Relaxed structures from a DFT study of these cases:
- a single Mo adatom on bare tetragonal W2N(001), of the β-Mo2N type
- a 2-atom Mo cluster on bare tetragonal W2N(001), of the β-Mo2N type
- a 3-atom Mo cluster on bare tetragonal W2N(001), of the β-Mo2N type
- a 4-atom Mo cluster on bare tetragonal W2N(001), of the β-Mo2N type
- a 5-atom Mo cluster on bare tetragonal W2N(001), of the β-Mo2N type
- a 6-atom Mo cluster on bare tetragonal W2N(001), of the β-Mo2N type

They can include metastable forms and reference structures, such as a clean host or a free molecule. Learned potentials proposed many of the starting structures, and made any amorphous part.

A slab (MoN32W64), relaxed in PBEsol with the first 48 atoms held:
97
Lattice="12.1025 0 0 0 12.1025 0 0 0 24.8" pbc="T T F"
W 3.026 0 2
W 9.077 0 2
W 0 3.026 2
W 6.051 3.026 2
W 3.026 6.051 2
W 9.077 6.051 2
W 0 9.077 2
W 6.051 9.077 2
N 4.538 1.513 2.143
N 10.59 1.513 2.143
N 1.513 4.538 2.143
N 7.564 4.538 2.143
N 4.538 7.564 2.143
N 10.59 7.564 2.143
N 1.513 10.59 2.143
N 7.564 10.59 2.143
W 0 0 2.286
W 6.051 0 2.286
W 3.026 3.026 2.286
W 9.077 3.026 2.286
W 0 6.051 2.286
W 6.051 6.051 2.286
W 3.026 9.077 2.286
W 9.077 9.077 2.286
W 1.513 1.513 3.96
W 7.564 1.513 3.96
W 4.538 4.538 3.96
W 10.59 4.538 3.96
W 1.513 7.564 3.96
W 7.564 7.564 3.96
W 4.538 10.59 3.96
W 10.59 10.59 3.96
N 3.026 0 4.103
N 9.077 0 4.103
N 0 3.026 4.103
N 6.051 3.026 4.103
N 3.026 6.051 4.103
N 9.077 6.051 4.103
N 0 9.077 4.103
N 6.051 9.077 4.103
W 4.538 1.513 4.246
W 10.59 1.513 4.246
W 1.513 4.538 4.246
W 7.564 4.538 4.246
W 4.538 7.564 4.246
W 10.59 7.564 4.246
W 1.513 10.59 4.246
W 7.564 10.59 4.246
N 1.516 1.516 6.062
N 7.571 1.507 6.064
W 3.021 3.045 6.108
W 9.081 3.006 6.109
N 4.532 4.544 6.064
N 10.587 4.536 6.062
W 6.031 6.054 6.114
W 12.092 6.058 6.136
N 1.506 7.571 6.068
N 7.561 7.56 6.062
W 3.018 9.087 6.135
W 9.084 9.067 6.135
N 4.541 10.593 6.062
N 10.597 10.583 6.068
W 0.01 12.096 6.137
W 6.071 12.099 6.113
W 0 3.026 6.315
W 6.052 3.026 6.298
W 3.012 6.065 6.324
W 9.111 6.085 6.308
W 0 9.077 6.332
W 6.052 9.077 6.315
W 2.991 12.068 6.308
W 9.09 12.088 6.324
W 10.597 1.517 7.975
W 1.505 4.534 7.975
W 4.539 7.578 7.976
W 10.578 7.554 7.983
W 1.525 10.6 7.983
W 7.564 10.577 7.976
W 1.485 1.481 8.061
W 4.557 1.541 8.057
W 7.487 1.574 8.123
W 4.618 4.477 8.125
W 7.547 4.511 8.056
W 10.617 4.569 8.061
W 1.531 7.545 8.064
W 7.59 7.584 8.061
W 4.513 10.569 8.061
W 10.572 10.608 8.064
N 2.952 3.034 8.253
N 9.149 3.017 8.254
N 0.003 6.075 8.35
N 6.042 6.127 8.264
N 3.002 9.076 8.348
N 9.1 9.077 8.348
N 6.06 12.027 8.263
N 12.098 12.078 8.35
Mo 6.048 3.025 9.619

A slab (MoN32W64), relaxed in PBEsol with the first 48 atoms held:
97
Lattice="12.1025 0 0 0 12.1025 0 0 0 24.8" pbc="T T F"
W 3.026 0 2
W 9.077 0 2
W 0 3.026 2
W 6.051 3.026 2
W 3.026 6.051 2
W 9.077 6.051 2
W 0 9.077 2
W 6.051 9.077 2
N 4.538 1.513 2.143
N 10.59 1.513 2.143
N 1.513 4.538 2.143
N 7.564 4.538 2.143
N 4.538 7.564 2.143
N 10.59 7.564 2.143
N 1.513 10.59 2.143
N 7.564 10.59 2.143
W 0 0 2.286
W 6.051 0 2.286
W 3.026 3.026 2.286
W 9.077 3.026 2.286
W 0 6.051 2.286
W 6.051 6.051 2.286
W 3.026 9.077 2.286
W 9.077 9.077 2.286
W 1.513 1.513 3.96
W 7.564 1.513 3.96
W 4.538 4.538 3.96
W 10.59 4.538 3.96
W 1.513 7.564 3.96
W 7.564 7.564 3.96
W 4.538 10.59 3.96
W 10.59 10.59 3.96
N 3.026 0 4.103
N 9.077 0 4.103
N 0 3.026 4.103
N 6.051 3.026 4.103
N 3.026 6.051 4.103
N 9.077 6.051 4.103
N 0 9.077 4.103
N 6.051 9.077 4.103
W 4.538 1.513 4.246
W 10.59 1.513 4.246
W 1.513 4.538 4.246
W 7.564 4.538 4.246
W 4.538 7.564 4.246
W 10.59 7.564 4.246
W 1.513 10.59 4.246
W 7.564 10.59 4.246
N 1.516 1.508 6.064
N 7.566 1.516 6.061
W 3.027 3.009 6.108
W 9.075 3.042 6.107
N 4.536 4.535 6.061
N 10.585 4.542 6.064
W 6.044 6.056 6.132
W 12.086 6.053 6.105
N 1.509 7.562 6.061
N 7.556 7.572 6.068
W 3.03 9.069 6.133
W 9.073 9.084 6.133
N 4.546 10.582 6.068
N 10.593 10.591 6.061
W 0.016 12.1 6.105
W 6.059 12.098 6.133
W 0 3.026 6.309
W 6.051 3.026 6.315
W 3.057 6.083 6.308
W 9.062 6.066 6.327
W 0 9.077 6.315
W 6.051 9.077 6.332
W 3.04 12.088 6.327
W 9.045 12.071 6.308
W 4.552 1.515 7.972
W 7.55 4.535 7.972
W 4.529 7.554 7.976
W 10.594 7.575 7.972
W 1.508 10.578 7.972
W 7.574 10.6 7.976
W 7.544 1.487 8.06
W 10.611 1.529 8.053
W 1.461 1.573 8.121
W 1.492 4.522 8.052
W 10.642 4.48 8.12
W 4.558 4.563 8.06
W 7.581 7.547 8.062
W 1.54 7.587 8.06
W 4.521 10.606 8.062
W 10.562 10.567 8.06
N 0.011 12.027 8.249
N 3.102 3.014 8.254
N 9 3.037 8.253
N 6.051 6.074 8.343
N 12.092 6.126 8.25
N 3.049 9.078 8.344
N 9.053 9.075 8.344
N 6.051 12.079 8.344
Mo 0 3.025 9.588

A slab (MoN32W64), relaxed in PBEsol with the first 48 atoms held:
97
Lattice="12.1025 0 0 0 12.1025 0 0 0 24.8" pbc="T T F"
W 3.026 0 2
W 9.077 0 2
W 0 3.026 2
W 6.051 3.026 2
W 3.026 6.051 2
W 9.077 6.051 2
W 0 9.077 2
W 6.051 9.077 2
N 4.538 1.513 2.143
N 10.59 1.513 2.143
N 1.513 4.538 2.143
N 7.564 4.538 2.143
N 4.538 7.564 2.143
N 10.59 7.564 2.143
N 1.513 10.59 2.143
N 7.564 10.59 2.143
W 0 0 2.286
W 6.051 0 2.286
W 3.026 3.026 2.286
W 9.077 3.026 2.286
W 0 6.051 2.286
W 6.051 6.051 2.286
W 3.026 9.077 2.286
W 9.077 9.077 2.286
W 1.513 1.513 3.96
W 7.564 1.513 3.96
W 4.538 4.538 3.96
W 10.59 4.538 3.96
W 1.513 7.564 3.96
W 7.564 7.564 3.96
W 4.538 10.59 3.96
W 10.59 10.59 3.96
N 3.026 0 4.103
N 9.077 0 4.103
N 0 3.026 4.103
N 6.051 3.026 4.103
N 3.026 6.051 4.103
N 9.077 6.051 4.103
N 0 9.077 4.103
N 6.051 9.077 4.103
W 4.538 1.513 4.246
W 10.59 1.513 4.246
W 1.513 4.538 4.246
W 7.564 4.538 4.246
W 4.538 7.564 4.246
W 10.59 7.564 4.246
W 1.513 10.59 4.246
W 7.564 10.59 4.246
W -0.001 0.002 6.128
W 6.065 0.003 6.125
N 1.514 1.516 6.058
N 7.562 1.507 6.063
W 3.075 2.965 6.07
W 9.07 3.022 6.118
N 4.538 4.539 6.058
N 10.574 4.537 6.085
W 6.05 6.045 6.128
N 1.478 7.541 6.078
N 7.57 7.579 6.06
W 3.039 9.097 6.108
W 9.063 9.112 6.106
N 4.538 10.591 6.066
N 10.596 10.595 6.062
W 3.043 0.014 6.32
W 9.084 0.003 6.329
W 6.047 3.026 6.32
W 12.052 3.016 6.332
W 9.033 6.04 6.318
W 3.037 6.104 6.314
W 12.061 6.064 6.264
W 0.03 9.078 6.333
W 6.063 9.094 6.316
W 4.539 1.522 7.977
W 10.592 1.504 7.977
W 1.563 4.508 7.95
W 7.526 4.522 7.964
W 10.512 7.492 8.033
W 4.543 7.581 7.964
W 1.51 10.614 7.965
W 7.565 10.585 7.974
W 1.513 1.52 8.055
W 7.545 1.509 8.062
W 10.488 4.546 8.143
W 4.515 4.558 8.056
W 7.524 7.58 8.055
W 1.645 7.683 8.111
W 4.576 10.628 8.064
W 10.592 10.569 8.059
N 6.068 0.011 8.337
N 12.098 0.001 8.328
N 3.063 2.983 8.299
N 9.05 2.999 8.313
N 6.04 6.05 8.322
N 9.053 9.09 8.312
N 3.097 9.175 8.344
N 10.653 6.075 9.406
Mo 0.476 5.988 9.558

A slab (MoN32W64, net moment 0.9 μB), relaxed in r2SCAN+rVV10 with the first 48 atoms held:
97
Lattice="12.1025 0 0 0 12.1025 0 0 0 24.8" pbc="T T F"
W 3.026 0 2
W 9.077 0 2
W 0 3.026 2
W 6.051 3.026 2
W 3.026 6.051 2
W 9.077 6.051 2
W 0 9.077 2
W 6.051 9.077 2
N 4.538 1.513 2.143
N 10.59 1.513 2.143
N 1.513 4.538 2.143
N 7.564 4.538 2.143
N 4.538 7.564 2.143
N 10.59 7.564 2.143
N 1.513 10.59 2.143
N 7.564 10.59 2.143
W 0 0 2.286
W 6.051 0 2.286
W 3.026 3.026 2.286
W 9.077 3.026 2.286
W 0 6.051 2.286
W 6.051 6.051 2.286
W 3.026 9.077 2.286
W 9.077 9.077 2.286
W 1.513 1.513 3.96
W 7.564 1.513 3.96
W 4.538 4.538 3.96
W 10.59 4.538 3.96
W 1.513 7.564 3.96
W 7.564 7.564 3.96
W 4.538 10.59 3.96
W 10.59 10.59 3.96
N 3.026 0 4.103
N 9.077 0 4.103
N 0 3.026 4.103
N 6.051 3.026 4.103
N 3.026 6.051 4.103
N 9.077 6.051 4.103
N 0 9.077 4.103
N 6.051 9.077 4.103
W 4.538 1.513 4.246
W 10.59 1.513 4.246
W 1.513 4.538 4.246
W 7.564 4.538 4.246
W 4.538 7.564 4.246
W 10.59 7.564 4.246
W 1.513 10.59 4.246
W 7.564 10.59 4.246
N 1.524 1.501 6.066
N 7.568 1.52 6.067
W 3.029 2.999 6.108
W 9.074 3.052 6.107
N 4.535 4.532 6.067
N 10.579 4.55 6.066
W 6.044 6.054 6.14
W 12.077 6.055 6.102
N 1.506 7.56 6.067
N 7.556 7.573 6.075
W 3.028 9.069 6.141
W 9.075 9.085 6.141
N 4.547 10.581 6.075
N 10.597 10.594 6.067
W 0.025 12.099 6.102
W 6.059 12.1 6.14
W 0 3.026 6.311
W 6.051 3.026 6.337
W 3.071 6.096 6.322
W 9.059 6.067 6.346
W 0 9.077 6.336
W 3.043 12.086 6.346
W 9.032 12.058 6.322
W 6.051 9.077 6.353
W 4.545 1.521 7.978
W 7.558 4.531 7.978
W 4.528 7.551 7.982
W 10.601 7.567 7.977
W 1.502 10.587 7.977
W 7.575 10.603 7.982
W 7.544 1.472 8.074
W 10.627 1.542 8.061
W 1.432 1.607 8.138
W 10.671 4.446 8.138
W 1.476 4.51 8.061
W 4.558 4.578 8.074
W 7.586 7.542 8.078
W 1.558 7.59 8.074
W 4.516 10.611 8.078
W 10.545 10.564 8.074
N 3.096 3.016 8.272
N 9.006 3.035 8.271
N 12.093 6.12 8.262
N 0.01 12.034 8.261
N 6.054 6.076 8.375
N 3.052 9.083 8.377
N 9.05 9.071 8.377
N 6.048 12.078 8.375
Mo 0 3.025 9.729

A slab (MoN32W64, net moment 0.8 μB), relaxed in RPBE with the first 48 atoms held:
97
Lattice="12.1025 0 0 0 12.1025 0 0 0 24.8" pbc="T T F"
W 3.026 0 2
W 9.077 0 2
W 0 3.026 2
W 6.051 3.026 2
W 3.026 6.051 2
W 9.077 6.051 2
W 0 9.077 2
W 6.051 9.077 2
N 4.538 1.513 2.143
N 10.59 1.513 2.143
N 1.513 4.538 2.143
N 7.564 4.538 2.143
N 4.538 7.564 2.143
N 10.59 7.564 2.143
N 1.513 10.59 2.143
N 7.564 10.59 2.143
W 0 0 2.286
W 6.051 0 2.286
W 3.026 3.026 2.286
W 9.077 3.026 2.286
W 0 6.051 2.286
W 6.051 6.051 2.286
W 3.026 9.077 2.286
W 9.077 9.077 2.286
W 1.513 1.513 3.96
W 7.564 1.513 3.96
W 4.538 4.538 3.96
W 10.59 4.538 3.96
W 1.513 7.564 3.96
W 7.564 7.564 3.96
W 4.538 10.59 3.96
W 10.59 10.59 3.96
N 3.026 0 4.103
N 9.077 0 4.103
N 0 3.026 4.103
N 6.051 3.026 4.103
N 3.026 6.051 4.103
N 9.077 6.051 4.103
N 0 9.077 4.103
N 6.051 9.077 4.103
W 4.538 1.513 4.246
W 10.59 1.513 4.246
W 1.513 4.538 4.246
W 7.564 4.538 4.246
W 4.538 7.564 4.246
W 10.59 7.564 4.246
W 1.513 10.59 4.246
W 7.564 10.59 4.246
N 1.521 1.504 6.123
N 7.566 1.519 6.125
N 4.537 4.533 6.125
N 10.581 4.547 6.123
N 1.507 7.562 6.125
N 7.558 7.571 6.131
N 4.545 10.583 6.131
N 10.596 10.591 6.125
W 0.022 0.002 6.193
W 6.056 -0.001 6.209
W 3.023 3.003 6.194
W 9.079 3.048 6.193
W 12.081 6.049 6.193
W 6.046 6.052 6.209
W 3.026 9.072 6.209
W 9.076 9.082 6.209
W 0 3.026 6.371
W 6.051 3.026 6.405
W 3.057 6.083 6.388
W 9.061 6.067 6.419
W 0 9.077 6.405
W 6.051 9.077 6.419
W 3.041 12.087 6.419
W 9.045 12.071 6.388
W 4.548 1.514 8.089
W 7.555 4.537 8.089
W 4.524 7.55 8.088
W 10.592 7.573 8.089
W 1.511 10.581 8.089
W 7.578 10.604 8.088
W 7.549 1.475 8.165
W 1.424 1.604 8.242
W 10.633 1.555 8.187
W 10.679 4.448 8.242
W 1.47 4.497 8.186
W 4.553 4.576 8.165
W 7.581 7.547 8.169
W 1.551 7.579 8.165
W 4.521 10.607 8.169
W 10.551 10.574 8.165
N 3.102 3.014 8.407
N 9 3.037 8.406
N 12.091 6.127 8.406
N 0.012 12.026 8.405
N 6.05 6.077 8.507
N 3.051 9.076 8.507
N 9.051 9.078 8.507
N 6.052 12.077 8.507
Mo 12.101 3.025 9.874

A slab (Mo2N32W64, net moment 0.2 μB), relaxed in PBEsol with the first 48 atoms held:
98
Lattice="12.1025 0 0 0 12.1025 0 0 0 24.8" pbc="T T F"
W 3.026 0 2
W 9.077 0 2
W 0 3.026 2
W 6.051 3.026 2
W 3.026 6.051 2
W 9.077 6.051 2
W 0 9.077 2
W 6.051 9.077 2
N 4.538 1.513 2.143
N 10.59 1.513 2.143
N 1.513 4.538 2.143
N 7.564 4.538 2.143
N 4.538 7.564 2.143
N 10.59 7.564 2.143
N 1.513 10.59 2.143
N 7.564 10.59 2.143
W 0 0 2.286
W 6.051 0 2.286
W 3.026 3.026 2.286
W 9.077 3.026 2.286
W 0 6.051 2.286
W 6.051 6.051 2.286
W 3.026 9.077 2.286
W 9.077 9.077 2.286
W 1.513 1.513 3.96
W 7.564 1.513 3.96
W 4.538 4.538 3.96
W 10.59 4.538 3.96
W 1.513 7.564 3.96
W 7.564 7.564 3.96
W 4.538 10.59 3.96
W 10.59 10.59 3.96
N 3.026 0 4.103
N 9.077 0 4.103
N 0 3.026 4.103
N 6.051 3.026 4.103
N 3.026 6.051 4.103
N 9.077 6.051 4.103
N 0 9.077 4.103
N 6.051 9.077 4.103
W 4.538 1.513 4.246
W 10.59 1.513 4.246
W 1.513 4.538 4.246
W 7.564 4.538 4.246
W 4.538 7.564 4.246
W 10.59 7.564 4.246
W 1.513 10.59 4.246
W 7.564 10.59 4.246
N 7.56 1.509 6.048
W 6.063 0.019 6.112
W 12.1 0.036 6.058
N 1.525 1.515 6.07
W 9.024 3.047 6.083
N 4.54 4.538 6.071
N 10.594 4.531 6.058
W 0.015 6.046 6.13
W 6.043 6.051 6.128
N 1.529 7.554 6.068
N 7.568 7.563 6.064
W 3.041 9.069 6.141
W 9.062 9.075 6.101
N 4.545 10.588 6.064
N 10.621 10.592 6.099
W 3.016 3.022 6.152
W 3.063 0.02 6.323
W 6.051 3.032 6.328
W 0.067 3.078 6.3
W 9.074 6.029 6.314
W 3.034 6.052 6.331
W 6.03 9.047 6.315
W 0.013 9.06 6.318
W 9.081 12.064 6.3
W 4.559 1.491 7.989
W 1.513 4.544 7.988
W 7.564 4.56 7.98
W 10.607 7.538 7.96
W 4.555 7.559 7.982
W 1.506 10.58 7.975
W 7.579 10.62 8.042
W 7.748 1.499 8.11
W 10.595 1.525 8.051
W 1.6 1.588 8.09
W 4.565 4.524 8.068
W 10.634 4.517 8.052
W 7.548 7.517 8.061
W 1.51 7.581 8.064
W 10.475 10.42 8.149
W 4.514 10.552 8.063
N 0.132 12.1 8.118
N 6.026 0.013 8.261
N 9.083 3.112 8.273
N 0.019 6.047 8.335
N 6.032 6.043 8.348
N 9.031 8.95 8.295
N 3.075 3.07 8.381
N 3.044 9.043 8.352
Mo 8.971 12.04 9.845
Mo 11.25 0.02 9.965

A slab (Mo2N32W64, net moment 0.2 μB), relaxed in PBEsol with the first 48 atoms held:
98
Lattice="12.1025 0 0 0 12.1025 0 0 0 24.8" pbc="T T F"
W 3.026 0 2
W 9.077 0 2
W 0 3.026 2
W 6.051 3.026 2
W 3.026 6.051 2
W 9.077 6.051 2
W 0 9.077 2
W 6.051 9.077 2
N 4.538 1.513 2.143
N 10.59 1.513 2.143
N 1.513 4.538 2.143
N 7.564 4.538 2.143
N 4.538 7.564 2.143
N 10.59 7.564 2.143
N 1.513 10.59 2.143
N 7.564 10.59 2.143
W 0 0 2.286
W 6.051 0 2.286
W 3.026 3.026 2.286
W 9.077 3.026 2.286
W 0 6.051 2.286
W 6.051 6.051 2.286
W 3.026 9.077 2.286
W 9.077 9.077 2.286
W 1.513 1.513 3.96
W 7.564 1.513 3.96
W 4.538 4.538 3.96
W 10.59 4.538 3.96
W 1.513 7.564 3.96
W 7.564 7.564 3.96
W 4.538 10.59 3.96
W 10.59 10.59 3.96
N 3.026 0 4.103
N 9.077 0 4.103
N 0 3.026 4.103
N 6.051 3.026 4.103
N 3.026 6.051 4.103
N 9.077 6.051 4.103
N 0 9.077 4.103
N 6.051 9.077 4.103
W 4.538 1.513 4.246
W 10.59 1.513 4.246
W 1.513 4.538 4.246
W 7.564 4.538 4.246
W 4.538 7.564 4.246
W 10.59 7.564 4.246
W 1.513 10.59 4.246
W 7.564 10.59 4.246
N 4.545 10.595 6.049
N 1.481 1.511 6.098
N 7.559 1.514 6.061
W 3.046 3.026 6.104
W 9.064 3.029 6.143
N 4.537 4.54 6.063
N 10.572 4.546 6.067
W 6.059 6.052 6.127
W 12.085 6.055 6.13
N 1.509 7.569 6.056
N 7.563 7.565 6.069
W 3.075 9.055 6.088
N 10.577 10.587 6.069
W 0 12.066 6.057
W 6.045 12.088 6.102
W 9.084 9.079 6.153
W 3.02 0.037 6.299
W 12.086 3.041 6.32
W 6.07 3.054 6.316
W 3.031 6.075 6.314
W 9.068 6.051 6.33
W 12.035 9.025 6.298
W 6.048 9.071 6.328
W 9.04 12.083 6.323
W 4.532 1.472 8.04
W 10.603 1.518 7.977
W 7.546 4.547 7.98
W 1.491 4.571 7.956
W 4.54 7.539 7.98
W 10.59 7.556 7.986
W 7.539 10.616 7.986
W 7.594 1.56 8.06
W 1.635 1.69 8.146
W 10.586 4.523 8.062
W 4.548 4.58 8.06
W 1.468 7.589 8.05
W 7.537 7.578 8.065
W 10.497 10.512 8.087
W 1.5 10.585 8.051
W 4.329 10.584 8.108
N 11.967 12.098 8.115
N 6.076 12.089 8.244
N 3.07 3.155 8.3
N 6.067 6.056 8.343
N 12.081 6.056 8.332
N 3.01 8.982 8.282
N 9.06 3.061 8.351
N 9.025 9.031 8.378
Mo 3.129 0.061 9.838
Mo 0.852 12.094 9.958

A slab (Mo2N32W64, net moment 0.5 μB), relaxed in PBEsol with the first 48 atoms held:
98
Lattice="12.1025 0 0 0 12.1025 0 0 0 24.8" pbc="T T F"
W 3.026 0 2
W 9.077 0 2
W 0 3.026 2
W 6.051 3.026 2
W 3.026 6.051 2
W 9.077 6.051 2
W 0 9.077 2
W 6.051 9.077 2
N 4.538 1.513 2.143
N 10.59 1.513 2.143
N 1.513 4.538 2.143
N 7.564 4.538 2.143
N 4.538 7.564 2.143
N 10.59 7.564 2.143
N 1.513 10.59 2.143
N 7.564 10.59 2.143
W 0 0 2.286
W 6.051 0 2.286
W 3.026 3.026 2.286
W 9.077 3.026 2.286
W 0 6.051 2.286
W 6.051 6.051 2.286
W 3.026 9.077 2.286
W 9.077 9.077 2.286
W 1.513 1.513 3.96
W 7.564 1.513 3.96
W 4.538 4.538 3.96
W 10.59 4.538 3.96
W 1.513 7.564 3.96
W 7.564 7.564 3.96
W 4.538 10.59 3.96
W 10.59 10.59 3.96
N 3.026 0 4.103
N 9.077 0 4.103
N 0 3.026 4.103
N 6.051 3.026 4.103
N 3.026 6.051 4.103
N 9.077 6.051 4.103
N 0 9.077 4.103
N 6.051 9.077 4.103
W 4.538 1.513 4.246
W 10.59 1.513 4.246
W 1.513 4.538 4.246
W 7.564 4.538 4.246
W 4.538 7.564 4.246
W 10.59 7.564 4.246
W 1.513 10.59 4.246
W 7.564 10.59 4.246
N 1.482 1.511 6.099
N 7.559 1.513 6.063
W 3.045 3.026 6.1
W 9.065 3.028 6.141
N 4.537 4.542 6.064
N 10.572 4.547 6.068
W 6.06 6.054 6.124
W 12.087 6.054 6.128
N 1.508 7.57 6.058
N 7.564 7.565 6.071
W 3.076 9.055 6.085
N 4.545 10.593 6.051
N 10.578 10.588 6.072
W 0.003 12.064 6.052
W 6.043 12.089 6.097
W 9.084 9.081 6.152
W 3.023 0.039 6.303
W 12.088 3.042 6.322
W 6.069 3.053 6.316
W 9.068 6.05 6.331
W 3.029 6.074 6.314
W 12.035 9.024 6.298
W 6.05 9.071 6.33
W 9.04 12.084 6.324
W 4.532 1.473 8.038
W 10.604 1.516 7.975
W 7.545 4.549 7.975
W 1.493 4.57 7.953
W 4.539 7.539 7.977
W 10.591 7.557 7.983
W 1.499 10.588 8.048
W 7.539 10.618 7.984
W 7.596 1.563 8.062
W 1.633 1.692 8.147
W 10.588 4.523 8.063
W 4.549 4.582 8.06
W 1.465 7.588 8.051
W 7.537 7.579 8.067
W 10.496 10.509 8.091
W 4.331 10.581 8.11
N 11.968 12.099 8.112
N 6.077 12.09 8.241
N 3.071 3.155 8.298
N 6.067 6.057 8.346
N 12.081 6.055 8.336
N 3.01 8.982 8.283
N 9.062 3.064 8.353
N 9.022 9.031 8.383
Mo 3.129 0.064 9.836
Mo 0.85 12.092 9.96

A slab (Mo2N32W64, net moment 0.4 μB), relaxed in PBEsol with the first 48 atoms held:
98
Lattice="12.1025 0 0 0 12.1025 0 0 0 24.8" pbc="T T F"
W 3.026 0 2
W 9.077 0 2
W 0 3.026 2
W 6.051 3.026 2
W 3.026 6.051 2
W 9.077 6.051 2
W 0 9.077 2
W 6.051 9.077 2
N 4.538 1.513 2.143
N 10.59 1.513 2.143
N 1.513 4.538 2.143
N 7.564 4.538 2.143
N 4.538 7.564 2.143
N 10.59 7.564 2.143
N 1.513 10.59 2.143
N 7.564 10.59 2.143
W 0 0 2.286
W 6.051 0 2.286
W 3.026 3.026 2.286
W 9.077 3.026 2.286
W 0 6.051 2.286
W 6.051 6.051 2.286
W 3.026 9.077 2.286
W 9.077 9.077 2.286
W 1.513 1.513 3.96
W 7.564 1.513 3.96
W 4.538 4.538 3.96
W 10.59 4.538 3.96
W 1.513 7.564 3.96
W 7.564 7.564 3.96
W 4.538 10.59 3.96
W 10.59 10.59 3.96
N 3.026 0 4.103
N 9.077 0 4.103
N 0 3.026 4.103
N 6.051 3.026 4.103
N 3.026 6.051 4.103
N 9.077 6.051 4.103
N 0 9.077 4.103
N 6.051 9.077 4.103
W 4.538 1.513 4.246
W 10.59 1.513 4.246
W 1.513 4.538 4.246
W 7.564 4.538 4.246
W 4.538 7.564 4.246
W 10.59 7.564 4.246
W 1.513 10.59 4.246
W 7.564 10.59 4.246
W 12.085 -0.001 6.097
N 1.543 1.514 6.096
N 7.569 1.512 6.062
W 9.084 3.037 6.089
W 3.024 3.064 6.057
N 4.55 4.54 6.072
N 10.581 4.535 6.052
W 12.053 6.073 6.085
N 1.518 7.557 6.059
N 7.564 7.563 6.071
W 3.041 9.075 6.127
W 9.069 9.074 6.125
N 4.556 10.583 6.069
N 10.591 10.586 6.063
W 6.064 12.099 6.142
W 6.045 6.048 6.152
W 0.004 2.991 6.301
W 6.086 3.042 6.323
W 3.094 6.105 6.301
W 9.079 6.057 6.33
W 6.061 9.078 6.331
W 12.101 9.057 6.314
W 3.036 12.083 6.324
W 9.057 12.074 6.316
W 4.524 1.509 7.976
W 10.593 1.554 8.037
W 1.529 4.53 8.049
W 7.592 4.505 7.982
W 4.538 7.569 7.983
W 10.589 7.587 7.978
W 1.533 10.561 7.955
W 7.584 10.575 7.976
W 1.384 1.351 8.147
W 7.522 1.46 8.061
N 3.169 3.03 8.121
W 4.64 4.62 8.091
W 10.813 4.561 8.114
W 1.562 7.549 8.052
W 7.593 7.551 8.067
W 10.58 10.549 8.06
W 4.541 10.602 8.064
N 9.052 3.035 8.232
N 0.028 6.151 8.289
N 3.05 9.074 8.336
N 9.065 9.071 8.346
N 12.063 11.975 8.294
N 6.11 6.098 8.383
N 6.065 12.059 8.355
Mo 11.96 2.957 9.841
Mo 2.153 3.032 9.959

A slab (Mo2N32W64, net moment 0.9 μB), relaxed in PBEsol with the first 48 atoms held:
98
Lattice="12.1025 0 0 0 12.1025 0 0 0 24.8" pbc="T T F"
W 3.026 0 2
W 9.077 0 2
W 0 3.026 2
W 6.051 3.026 2
W 3.026 6.051 2
W 9.077 6.051 2
W 0 9.077 2
W 6.051 9.077 2
N 4.538 1.513 2.143
N 10.59 1.513 2.143
N 1.513 4.538 2.143
N 7.564 4.538 2.143
N 4.538 7.564 2.143
N 10.59 7.564 2.143
N 1.513 10.59 2.143
N 7.564 10.59 2.143
W 0 0 2.286
W 6.051 0 2.286
W 3.026 3.026 2.286
W 9.077 3.026 2.286
W 0 6.051 2.286
W 6.051 6.051 2.286
W 3.026 9.077 2.286
W 9.077 9.077 2.286
W 1.513 1.513 3.96
W 7.564 1.513 3.96
W 4.538 4.538 3.96
W 10.59 4.538 3.96
W 1.513 7.564 3.96
W 7.564 7.564 3.96
W 4.538 10.59 3.96
W 10.59 10.59 3.96
N 3.026 0 4.103
N 9.077 0 4.103
N 0 3.026 4.103
N 6.051 3.026 4.103
N 3.026 6.051 4.103
N 9.077 6.051 4.103
N 0 9.077 4.103
N 6.051 9.077 4.103
W 4.538 1.513 4.246
W 10.59 1.513 4.246
W 1.513 4.538 4.246
W 7.564 4.538 4.246
W 4.538 7.564 4.246
W 10.59 7.564 4.246
W 1.513 10.59 4.246
W 7.564 10.59 4.246
W 0.01 0 6.11
N 1.519 1.532 6.053
N 7.526 1.496 6.067
W 9.085 3.034 6.11
W 3.001 3.052 6.102
N 4.543 4.546 6.06
N 10.585 4.531 6.06
W 0.025 6.025 6.102
W 6.043 6.043 6.11
N 1.506 7.544 6.053
N 7.602 7.581 6.067
W 3.015 9.077 6.11
N 4.515 10.587 6.071
N 10.613 10.592 6.071
W 5.952 0.076 6.151
W 9.176 9.001 6.151
W 2.995 0 6.315
W 9.142 0.066 6.297
W 0.004 3.036 6.322
W 6.07 3.026 6.328
W 3.022 6.041 6.322
W 9.058 6.051 6.328
W 5.986 9.011 6.297
W 0.031 9.077 6.315
W 1.513 10.589 7.947
W 7.564 10.589 7.853
W 4.51 1.432 8.044
W 10.602 1.521 7.974
W 1.513 4.538 7.979
W 7.564 4.538 7.971
W 4.526 7.556 7.974
W 10.618 7.645 8.044
W 1.496 1.538 8.051
W 7.681 1.581 8.104
W 4.511 4.492 8.055
W 10.617 4.585 8.055
W 1.53 7.539 8.051
W 7.447 7.495 8.104
W 4.497 10.601 8.122
W 10.63 10.578 8.122
N 0.013 0.009 8.308
N 3.004 3.019 8.324
N 9.139 3.1 8.342
N 5.989 5.977 8.342
N 0.021 6.058 8.324
N 3.012 9.068 8.308
N 4.672 0.012 9.406
N 10.456 9.064 9.406
Mo 8.543 9.228 9.613
Mo 6.585 11.951 9.612
